Relaxed surfaces of IrNiSb (P63/mmc)

Miller indices refer to the conventional cell with roughly a = 4.2 Å, c = 5.6 Å. A slab's termination, or an adsorbate's site, needn't be the most stable one. Unless it was free, the lattice is the bulk crystal's, which may come from another functional.

A (0001) slab (6 Ir, 6 Ni and 6 Sb atoms), relaxed in r2SCAN with the first 9 atoms held:
18
Lattice="4.2784 0 0 -2.1392 3.7052 0 0 0 29.7969" pbc="T T F"
Ir 0 0 11.381
Ni 2.139 1.235 12.788
Sb 0 2.47 12.788
Ir 0 0 14.195
Sb 2.139 1.235 15.602
Ni 0 2.47 15.602
Ir 0 0 17.009
Ni 2.139 1.235 18.416
Sb 0 2.47 18.416
Sb 0 2.47 6.974
Ni 2.139 1.235 7.574
Ir 0 0 8.476
Ni 0 2.47 9.681
Sb 2.139 1.235 10.058
Ir 0 0 19.702
Ni 0 2.47 21.03
Ir 0 0 22.123
Sb 2.139 1.235 22.915

A (10-11) slab (10 Ir, 10 Ni and 10 Sb atoms), relaxed in r2SCAN with the first 12 atoms held:
30
Lattice="4.2784 0 0 2.1392 6.7381 0 0 0 28.762" pbc="T T F"
Sb 2.139 2.48 11.802
Ir 4.278 0.626 12.06
Sb 4.278 5.51 12.318
Ni 2.139 4.831 13.349
Ir 4.278 2.976 13.607
Ni 2.139 1.122 13.865
Sb 4.278 0.443 14.897
Ir 4.278 5.327 15.155
Sb 2.139 3.472 15.413
Ni 4.278 2.793 16.444
Ir 2.139 0.939 16.702
Ni 2.139 5.823 16.96
Sb 4.278 4.834 7.167
Ni 4.278 2.229 7.333
Ir 2.139 0.895 7.825
Ir 2.139 3.43 8.228
Ni 2.139 6.003 8.173
Sb 4.278 1.243 9.537
Ni 4.278 3.763 9.564
Ni 4.278 6.111 9.756
Ir 2.139 4.817 10.6
Sb 4.278 5.019 17.996
Ir 2.139 3.362 18.158
Sb 4.278 1.307 18.448
Ni 2.139 0.265 19.47
Ni 4.278 3.437 19.876
Ir 2.139 5.09 20.325
Ir 4.278 1.004 21.008
Sb 2.139 2.615 21.288
Sb 4.278 5.915 21.77

A (11-21) slab (12 Ir, 12 Ni and 12 Sb atoms), relaxed in r2SCAN with the first 15 atoms held:
36
Lattice="7.0695 0 0 3.1857 6.3111 0 0 0 25.8178" pbc="T T F"
Ir 8.961 5.514 10.659
Sb 5.6 1.996 11.159
Ni 4.306 4.1 11.159
Ir 0.946 0.582 11.659
Ni 7.841 3.375 12.159
Sb 6.546 5.479 12.159
Ir 3.186 1.96 12.659
Ni 5.6 0.546 13.159
Sb 3.011 4.753 13.159
Ir 5.426 3.339 13.659
Sb 7.841 1.925 14.159
Ni 5.251 6.132 14.159
Ir 7.666 4.718 14.659
Sb 4.306 1.2 15.158
Ni 3.011 3.303 15.158
Sb 4.222 1.052 6.978
Sb 7.055 3.286 6.995
Ni 6.107 5.424 7.913
Ir 1.884 1.68 7.983
Ni 8.863 4.312 8.412
Ni 6.212 1.545 8.562
Ir 4.271 3.259 8.601
Sb 3.837 5.848 8.855
Ni 4.027 0.663 9.531
Ir 6.716 3.998 9.856
Sb 2.208 2.656 10.285
Ir 10.026 6.2 15.427
Ni 5.944 3.371 16.092
Ir 2.127 0.84 16.563
Ni 8.904 4.693 16.982
Ni 4.292 4.819 17.032
Ir 5.071 1.196 17.542
Ir 7.512 2.55 17.675
Sb 6.671 5.163 17.929
Sb 3.102 2.841 18.18
Sb 0.099 0.182 18.712

A (10-13) slab (28 Ir, 28 Ni and 28 Sb atoms), relaxed in r2SCAN with the first 30 atoms held:
84
Lattice="4.2784 0 0 0 24.9182 0 0 0 26.0358" pbc="T T F"
Ni 0 8.856 11.205
Ni 2.139 21.315 11.205
Ir 0 11.696 11.344
Ir 2.139 24.155 11.344
Ni 2.139 2.076 11.484
Ni 0 14.535 11.484
Sb 0 0.974 12.042
Sb 2.139 13.433 12.042
Ir 0 3.813 12.181
Ir 2.139 16.272 12.181
Sb 0 6.653 12.321
Sb 2.139 19.112 12.321
Ni 2.139 5.551 12.878
Ni 0 18.01 12.878
Ir 2.139 8.39 13.018
Ir 0 20.849 13.018
Ni 2.139 11.229 13.157
Ni 0 23.688 13.157
Sb 0 10.128 13.715
Sb 2.139 22.587 13.715
Ir 2.139 0.508 13.855
Ir 0 12.967 13.855
Sb 2.139 3.347 13.994
Sb 0 15.806 13.994
Ni 0 2.245 14.552
Ni 2.139 14.704 14.552
Ir 0 5.084 14.692
Ir 2.139 17.544 14.692
Ni 0 7.924 14.831
Ni 2.139 20.383 14.831
Sb 2.139 24.913 7.009
Sb 0 8.434 7.068
Sb 2.139 20.992 7.131
Ir 0 1.363 7.554
Sb 0 4.108 7.575
Sb 2.139 16.766 7.678
Ir 2.139 5.637 8.206
Ni 0 15.443 8.341
Ir 0 18.131 8.329
Ni 2.139 8.26 8.42
Ni 0 20.731 8.407
Sb 0 12.96 8.706
Ir 2.139 22.988 8.83
Ir 0 10.252 8.908
Ni 0 6.885 9.039
Ni 2.139 19.43 9.131
Ni 2.139 1.041 9.287
Ni 0 24.749 9.592
Ni 2.139 12.164 9.718
Ir 2.139 14.876 9.739
Ir 0 2.546 9.778
Sb 2.139 4.273 10.332
Sb 0 22.387 10.348
Sb 2.139 9.825 10.42
Sb 0 16.81 10.532
Ir 2.139 6.983 10.598
Ir 0 19.547 10.618
Ir 2.139 9.797 15.438
Ir 0 22.152 15.418
Sb 0 24.888 15.504
Sb 2.139 6.955 15.616
Sb 2.139 12.507 15.704
Sb 0 19.311 15.688
Ir 2.139 1.905 16.297
Ni 2.139 4.616 16.318
Ir 0 14.234 16.258
Ni 0 16.95 16.443
Ni 2.139 15.739 16.749
Ni 2.139 22.268 16.905
Ni 0 9.895 16.996
Ir 0 6.528 17.128
Ir 2.139 18.71 17.206
Sb 0 3.82 17.33
Ni 2.139 8.52 17.616
Ni 0 20.968 17.629
Ni 0 1.337 17.695
Ir 0 23.568 17.707
Ir 2.139 11.143 17.83
Sb 2.139 0.014 18.358
Sb 0 12.672 18.461
Ir 0 15.417 18.482
Sb 2.139 20.707 18.905
Sb 0 8.346 18.968
Sb 2.139 16.785 19.026

A (10-12) slab (10 Ir, 10 Ni and 10 Sb atoms), relaxed in r2SCAN with the first 6 atoms held:
30
Lattice="4.2784 0 0 0 9.3052 0 0 0 24.0308" pbc="T T F"
Ni 0 0.321 11.642
Sb 2.139 4.973 11.642
Ir 2.139 2.155 12.015
Ir 0 6.808 12.015
Ni 0 3.99 12.389
Sb 2.139 8.642 12.389
Sb 2.139 5.956 6.161
Sb 2.139 1.606 7.24
Ni 0 5.811 7.474
Ir 0 3.215 7.744
Ir 2.139 8.029 7.715
Ni 0 0.506 8.111
Ni 2.139 4.579 8.284
Sb 0 7.636 9.182
Ir 2.139 0.652 9.775
Ir 0 4.967 9.872
Sb 0 2.317 10.145
Ni 2.139 7.128 10.334
Ni 2.139 6.488 13.697
Sb 0 1.993 13.885
Ir 0 8.648 14.159
Ir 2.139 3.658 14.256
Sb 0 5.979 14.849
Ni 2.139 9.037 15.747
Ni 0 3.804 15.92
Ir 0 1.095 16.287
Ir 2.139 5.586 16.315
Ni 0 7.804 16.557
Sb 2.139 2.704 16.791
Sb 2.139 7.659 17.87

A (21-31) slab (32 Ir, 32 Ni and 32 Sb atoms), relaxed in r2SCAN with the first 34 atoms held:
96
Lattice="9.3052 0 0 -0.9064 14.11 0 0 0 25.1919" pbc="T T F"
Ir 5.901 6.865 10.671
Ir 5.448 13.92 10.671
Sb 3.083 6.51 10.784
Sb 2.63 13.565 10.784
Ni 1.116 5.086 11.237
Ni 0.663 12.141 11.237
Ir 7.603 4.73 11.35
Ir 7.15 11.785 11.35
Ni 4.785 4.374 11.463
Ni 4.332 11.429 11.463
Sb 2.818 2.95 11.916
Sb 2.365 10.005 11.916
Ir 0 2.595 12.03
Ir -0.453 9.65 12.03
Sb 6.487 2.239 12.143
Sb 6.034 9.294 12.143
Ni 4.52 0.815 12.596
Ni 4.067 7.87 12.596
Ir 1.702 0.459 12.709
Ir 1.249 7.514 12.709
Ni 8.189 0.103 12.822
Ni 7.736 7.158 12.822
Sb 5.769 5.735 13.275
Sb 5.316 12.79 13.275
Ir 2.951 5.379 13.389
Ir 2.497 12.434 13.389
Sb 0.133 5.023 13.502
Sb -0.321 12.078 13.502
Ni 7.471 3.599 13.955
Ni 7.017 10.654 13.955
Ir 4.653 3.243 14.068
Ir 4.199 10.298 14.068
Ni 1.835 2.887 14.181
Ni 1.381 9.942 14.181
Sb 6.496 8.399 6.63
Sb 2.553 0.805 6.94
Sb 4.825 5.001 7.13
Sb 2.062 8.773 7.614
Ni 0.714 10.965 7.666
Ni 4.429 2.527 7.775
Ni 4.436 9.52 7.848
Ir 6.919 10.706 7.798
Ir 0.077 1.334 8.187
Ir 8.691 8.458 8.16
Sb 6.711 1.55 8.308
Sb 0.853 3.916 8.262
Ni 6.664 6.482 8.31
Ni 4.507 0.113 8.522
Ni 4.202 7.012 8.521
Sb 4.941 12.091 8.602
Ir 1.45 6.437 8.739
Ir 0.88 13.27 8.793
Ni 7.406 13.055 8.968
Ni 2.359 1.885 9.204
Ir 3.299 4.322 9.244
Ni 6.32 8.778 9.227
Ir 6.059 4.12 9.252
Ir 2.614 11.151 9.353
Sb -0.592 10.675 9.592
Ni 8.318 3.09 9.709
Ni 1.248 8.673 10.149
Sb 8.626 6.884 10.228
Ir 4.064 8.951 10.239
Ir 4.633 2.044 10.274
Sb 0.087 0.374 10.584
Sb 8.623 8.615 14.635
Sb 9.099 1.568 14.707
Sb 2.913 7.814 14.733
Sb 3.336 0.616 14.78
Ir 6.483 1.354 14.959
Ir 5.978 8.394 14.967
Ir 7.329 5.916 15.33
Ni 0.636 6.557 15.332
Ir 6.803 12.952 15.338
Ni 4.779 5.168 15.715
Ni 4.121 12.038 15.826
Ni 0.024 13.47 15.809
Ir -0.468 10.957 15.924
Ir 0.058 4.068 15.965
Ni 4.403 2.049 16.432
Sb 6.712 3.549 16.522
Sb 2.693 4.114 16.507
Ni 3.865 9.229 16.5
Ir 1.659 1.745 16.601
Ir 1.178 8.731 16.64
Sb 6.162 10.571 16.566
Ni 7.934 7.908 16.902
Sb 2.008 11.155 16.878
Ni 8.362 0.788 16.977
Ir 2.904 6.679 17.004
Ir 2.399 13.689 17.113
Sb 5.049 14.051 17.214
Sb 5.517 7.067 17.262
Ni 7.74 12.526 17.569
Sb 0.356 6.328 17.83
Sb 1.029 0.039 18.465

A (21-30) slab (32 Ir, 32 Ni and 32 Sb atoms), relaxed in r2SCAN with the first 36 atoms held:
96
Lattice="11.2559 0 0 0 11.3195 0 0 0 25.5234" pbc="T T F"
Ir 0 0.809 10.894
Ir 2.814 0.809 10.894
Ir 5.628 0.809 10.894
Ir 8.442 0.809 10.894
Ni 1.407 9.702 11.361
Sb 4.221 9.702 11.361
Ni 7.035 9.702 11.361
Sb 9.849 9.702 11.361
Sb 1.407 7.277 11.828
Ni 4.221 7.277 11.828
Sb 7.035 7.277 11.828
Ni 9.849 7.277 11.828
Ir 0 4.851 12.295
Ir 2.814 4.851 12.295
Ir 5.628 4.851 12.295
Ir 8.442 4.851 12.295
Ni 1.407 2.426 12.762
Sb 4.221 2.426 12.762
Ni 7.035 2.426 12.762
Sb 9.849 2.426 12.762
Sb 1.407 0 13.229
Ni 4.221 0 13.229
Sb 7.035 0 13.229
Ni 9.849 0 13.229
Ir 0 8.894 13.695
Ir 2.814 8.894 13.695
Ir 5.628 8.894 13.695
Ir 8.442 8.894 13.695
Ni 1.407 6.468 14.162
Sb 4.221 6.468 14.162
Ni 7.035 6.468 14.162
Sb 9.849 6.468 14.162
Sb 1.407 4.043 14.629
Ni 4.221 4.043 14.629
Sb 7.035 4.043 14.629
Ni 9.849 4.043 14.629
Sb 1.516 5.304 6.571
Sb 4.113 8.609 7.192
Sb 6.806 5.966 7.334
Ni 4.006 6.063 7.606
Ni 1.801 7.545 7.589
Ni 10.862 6.507 7.837
Sb 9.946 1.769 8.115
Ir 2.845 3.81 8.258
Ir 8.354 3.867 8.343
Sb 4.125 1.475 8.383
Ir 5.542 3.933 8.401
Ir 0.039 4.022 8.398
Ni 6.733 1.552 8.682
Ni 1.386 1.635 8.807
Sb 7.343 10.342 8.845
Sb 1.243 10.377 8.834
Ni 4.852 10.355 8.948
Ir 5.73 7.756 9.137
Ni 9.889 10.694 9.108
Ni 1.776 5.988 9.464
Ir 0.098 8.11 9.624
Ir 2.943 8.376 9.606
Ir 8.502 8.117 9.679
Sb 9.717 5.63 9.838
Ni 7.146 5.722 9.939
Sb 4.263 5.62 9.994
Ni 9.828 3.052 10.421
Ni 4.125 3.061 10.473
Sb 7.052 3.215 10.468
Sb 1.419 3.422 10.488
Ir 5.53 1.735 14.909
Ir 8.39 1.653 14.895
Ir 2.747 1.343 15.033
Sb 4.124 10.273 15.48
Ir 11.221 1.941 15.586
Sb 10.123 10.833 15.685
Ni 1.447 8.299 15.789
Sb 7.098 8.527 15.848
Ni 9.971 8.254 15.863
Ni 6.861 11.272 16.083
Ir 2.812 5.603 16.288
Ir 5.663 5.672 16.315
Ir 8.398 5.748 16.353
Ir 0.024 5.979 16.46
Ni 2.087 3.042 16.859
Ni 6.742 2.238 17.027
Ni 4.452 0.809 17.113
Sb 4.499 3.487 17.181
Sb 9.966 3.727 17.222
Ni 9.031 1.313 17.285
Sb 1.564 0.553 17.405
Ni 4.328 7.415 17.437
Ir 0.177 9.555 17.52
Ir 8.578 9.864 17.518
Ir 2.929 9.591 17.58
Ir 5.543 9.63 17.636
Ni 6.783 7.28 17.805
Sb 1.796 7.236 18.147
Sb 9.487 7.425 18.249
Sb 7.005 0.314 18.667
